Relaxed structures: LaY4Se5

One point defect at a time was put into LaY4Se5: Y vacancy (site 1 of 2); Se interstitial; H interstitial. The perfect cell has 30 atoms. Its lattice was held, and the atoms relaxed.

LaY4Se5 (R-3m), relaxed in r2SCAN+SOC:
{"group": "R-3m", "cell": {"a": 4.101, "c": 50.985}, "sites": [["La", "3a", 0, 0, 0], ["Se", "3b", 0, 0, 0.5], ["Se", "6c", 0, 0, 0.1019], ["Se", "6c", 0, 0, 0.2958], ["Y", "6c", 0, 0, 0.1986], ["Y", "6c", 0, 0, 0.4023]]}

A neutral Y vacancy (site 1 of 2) in LaY4Se5 (R-3m), 30-atom cell, relaxed in r2SCAN:
29
Lattice="0 7.1023 0 6.1508 3.5512 0 -2.0503 -1.1837 -17.0001" pbc="T T T"
Se 0.006 0.004 -15.083
Se 2.042 3.558 -15.082
Se 4.102 7.092 -15.082
Y 2.07 1.195 -13.472
Y -0.02 4.746 -13.472
Y 4.1 4.712 -13.472
Se 0 2.366 -11.783
Se 4.099 2.367 -11.814
Se 2.049 5.92 -11.783
Y -0.042 -0.024 -10.133
Y 2.09 3.531 -10.135
Y 4.103 7.146 -10.135
Se 2.05 1.183 -8.484
Se -0.001 4.736 -8.481
Se 4.101 4.734 -8.481
Y -0.001 2.37 -6.855
Y 2.052 5.916 -6.855
Se 0.004 0.002 -5.209
Se 2.049 3.552 -5.212
Se 4.101 7.101 -5.212
Y 2.078 1.2 -3.531
Y -0.025 4.748 -3.53
Y 4.1 4.707 -3.53
Se 0.001 2.367 -1.94
Se 4.101 2.368 -1.904
Se 2.051 5.919 -1.94
La 6.146 3.549 -0.011
La 2.053 3.55 -0.01
La 4.101 7.105 -0.01

A neutral Y vacancy (site 1 of 2) in LaY4Se5 (R-3m), 30-atom cell, relaxed in PBEsol:
29
Lattice="0 7.0129 0 6.0733 3.5064 0 -2.0244 -1.1688 -16.7806" pbc="T T T"
Se 0.004 0.002 -14.9
Se 2.019 3.511 -14.899
Se 4.05 7.006 -14.899
Y 2.036 1.176 -13.298
Y -0.012 4.681 -13.298
Y 4.048 4.662 -13.298
Se 4.047 2.337 -11.654
Se 0 2.336 -11.634
Se 2.023 5.845 -11.634
Y -0.021 -0.012 -9.999
Y 2.043 3.498 -10
Y 4.051 7.033 -10
Se 2.051 1.184 -8.357
Se 4.049 4.643 -8.354
Se -0.028 4.692 -8.354
Y -0.001 2.34 -6.762
Y 2.026 5.843 -6.762
Se -0.021 -0.012 -5.157
Se 2.048 3.493 -5.16
Se 4.049 7.04 -5.16
Y 2.041 1.178 -3.494
Y -0.013 4.682 -3.493
Y 4.048 4.66 -3.493
Se 0.001 2.337 -1.903
Se 4.05 2.338 -1.877
Se 2.024 5.845 -1.903
La 2.026 3.506 -0.009
La 6.07 3.505 -0.009
La 4.049 7.015 -0.009

A neutral Se interstitial in LaY4Se5 (R-3m), 30-atom cell, relaxed in r2SCAN:
31
Lattice="0 7.1023 0 6.1508 3.5512 0 -2.0503 -1.1837 -17.0001" pbc="T T T"
Se 2.163 3.554 -15.566
Se -0.034 6.986 -15.249
Se 4.248 7.31 -15.247
Y 1.96 1.163 -13.867
Y 4.137 4.933 -13.88
Y 0.478 4.536 -13.621
Se 2.856 3.165 -12.327
Se -0.213 2.093 -11.892
Se 2.253 6.353 -11.877
Se -0.821 5.285 -11.375
Y 1.523 3.924 -10.122
Y 0.133 0.205 -9.892
Y 4.065 7.004 -9.882
Se 3.963 4.658 -8.452
Se 2.11 1.449 -8.447
Se -0.122 4.894 -8.136
Y -0.064 2.397 -6.827
Y 2.074 6.072 -6.821
Y 4.027 2.484 -6.686
Se 0.017 0.092 -5.169
Se 1.981 3.661 -5.177
Se 4.094 7.169 -5.159
Y 2.057 1.256 -3.554
Y -0.011 4.827 -3.565
Y 4.105 4.8 -3.574
Se -0.004 2.44 -2.036
Se 4.099 2.452 -2.018
Se 2.11 5.957 -2.01
La 2.033 3.547 -0.157
La 0.079 7.138 -0.24
La 4.161 7.223 -0.156

A neutral Se interstitial in LaY4Se5 (R-3m), 30-atom cell, relaxed in PBEsol:
31
Lattice="0 7.0129 0 6.0733 3.5064 0 -2.0244 -1.1688 -16.7806" pbc="T T T"
Se 2.157 3.497 -15.357
Se -0.035 6.892 -15.073
Se 4.2 7.222 -15.069
Y 1.937 1.126 -13.688
Y 4.105 4.88 -13.698
Y 0.478 4.476 -13.454
Se 2.846 3.109 -12.168
Se -0.19 2.108 -11.721
Se 2.2 6.234 -11.711
Se -0.846 5.239 -11.25
Y 1.505 3.879 -10
Y 0.117 0.206 -9.755
Y 4 6.927 -9.747
Se 2.077 1.445 -8.336
Se 3.901 4.599 -8.34
Se -0.13 4.835 -8.048
Y -0.069 2.372 -6.722
Y 2.039 5.998 -6.72
Y 3.979 2.451 -6.584
Se 0.016 0.089 -5.102
Se 1.95 3.62 -5.113
Se 4.044 7.077 -5.087
Y 2.031 1.242 -3.519
Y 4.056 4.73 -3.534
Y -0.01 4.771 -3.522
Se 0.001 2.412 -2.003
Se 4.045 2.412 -1.982
Se 2.092 5.879 -1.981
La 0.08 7.045 -0.254
La 2.02 3.508 -0.155
La 4.113 7.118 -0.154

A neutral H interstitial in LaY4Se5 (R-3m), 30-atom cell, relaxed in r2SCAN:
31
Lattice="0 7.1023 0 6.1508 3.5512 0 -2.0503 -1.1837 -17.0001" pbc="T T T"
La -0.109 2.304 -16.988
La 4.101 2.488 -16.982
La 2.155 5.859 -16.982
H 4.1 4.735 -16.392
Se 1.957 3.497 -15.035
Se 0.092 7.051 -15.03
Se 4.102 7.208 -15.03
Y 4.1 4.734 -13.516
Y 2.051 1.187 -13.373
Y 0.003 4.734 -13.373
Se -0.03 2.35 -11.778
Se 4.101 2.403 -11.772
Se 2.081 5.902 -11.772
Y 2.037 3.544 -10.125
Y 0.011 7.101 -10.126
Y 4.104 7.113 -10.126
Se 0 4.737 -8.488
Se 4.1 4.735 -8.496
Se 2.052 8.285 -8.488
Y 0.001 2.368 -6.857
Y 4.099 2.367 -6.867
Y 2.05 5.918 -6.867
Se 0.003 0.014 -5.21
Se 2.033 3.541 -5.209
Se 4.114 7.098 -5.21
Y 4.046 4.704 -3.548
Y 0 4.796 -3.537
Y 2.104 8.255 -3.537
Se -0.005 2.365 -2.095
Se 4.102 2.369 -1.867
Se 2.052 5.919 -1.867

A neutral H interstitial in LaY4Se5 (R-3m), 30-atom cell, relaxed in PBEsol:
31
Lattice="0 7.0129 0 6.0733 3.5064 0 -2.0244 -1.1688 -16.7806" pbc="T T T"
La -0.101 2.279 -16.766
La 4.05 2.45 -16.759
La 2.122 5.789 -16.759
H 4.048 4.675 -16.092
Se 1.924 3.449 -14.863
Se 0.098 6.959 -14.858
Se 4.051 7.125 -14.858
Y 4.047 4.674 -13.387
Y 2.027 1.172 -13.207
Y 0.003 4.676 -13.207
Se -0.039 2.315 -11.641
Se 4.05 2.383 -11.632
Se 2.064 5.823 -11.632
Y 2.006 3.496 -10.005
Y 0.015 7.011 -10.005
Y 4.054 7.027 -10.005
Se 0.001 4.678 -8.381
Se 4.047 4.674 -8.393
Se 2.027 8.181 -8.381
Y 0 2.338 -6.767
Y 4.049 2.337 -6.77
Y 2.024 5.844 -6.77
Se 0.002 0.015 -5.137
Se 2.006 3.496 -5.137
Se 4.063 7.007 -5.137
Y 4.002 4.648 -3.499
Y 0 4.728 -3.489
Y 2.07 8.155 -3.489
Se -0.005 2.335 -2.027
Se 4.05 2.338 -1.831
Se 2.026 5.845 -1.831

A neutral H interstitial in LaY4Se5 (R-3m), 30-atom cell, relaxed in r2SCAN+SOC:
31
Lattice="0 7.1038 0 6.1521 3.5519 0 -2.0507 -1.184 -16.995" pbc="T T T"
La -0.109 2.305 -16.983
La 4.102 2.489 -16.977
La 2.156 5.86 -16.977
H 4.101 4.736 -16.382
Se 1.956 3.497 -15.031
Se 0.093 7.052 -15.027
Se 4.103 7.211 -15.027
Y 4.101 4.735 -13.515
Y 2.052 1.186 -13.368
Y 0.003 4.736 -13.368
Se -0.031 2.35 -11.775
Se 4.102 2.404 -11.769
Se 2.082 5.903 -11.769
Y 2.038 3.544 -10.123
Y 0.011 7.102 -10.124
Y 4.105 7.115 -10.124
Se 0 4.738 -8.486
Se 4.101 4.736 -8.494
Se 2.052 8.287 -8.486
Y 0.001 2.369 -6.854
Y 4.1 2.368 -6.864
Y 2.05 5.919 -6.864
Se 0.002 0.014 -5.208
Se 2.034 3.542 -5.207
Se 4.115 7.099 -5.208
Y 4.047 4.705 -3.546
Y 0 4.797 -3.536
Y 2.104 8.257 -3.536
Se -0.004 2.365 -2.093
Se 4.102 2.369 -1.866
Se 2.052 5.92 -1.866
